Relaxed surfaces of Sr2CsAs (R-3m)

Miller indices refer to the conventional cell with roughly a = 4.6 Å, c = 35.6 Å. A slab's termination, or an adsorbate's site, needn't be the most stable one. Unless it was free, the lattice is the bulk crystal's, which may come from another functional.

A (0001) slab (1 As, 1 Cs and 2 Sr atoms), relaxed in r2SCAN+rVV10 with the first atom held:
4
Lattice="4.6143 0 0 -2.3072 3.9961 0 0 0 24.1033" pbc="T T F"
Sr 2.307 1.332 11.331
Sr 0 0 8.186
As 0 2.664 9.672
Cs 0 0 15.717

A (0001) slab (2 As, 2 Cs and 4 Sr atoms), relaxed in r2SCAN+rVV10 with the first 6 atoms held:
8
Lattice="4.6143 0 0 0 7.9923 0 0 0 28.6852" pbc="T T F"
Sr 0 2.664 12.772
Sr 2.307 6.66 12.772
As 2.307 1.332 14.343
As 0 5.328 14.343
Sr 0 0 15.913
Sr 2.307 3.996 15.913
Cs 0 7.81 8.517
Cs 0 2.847 20.168
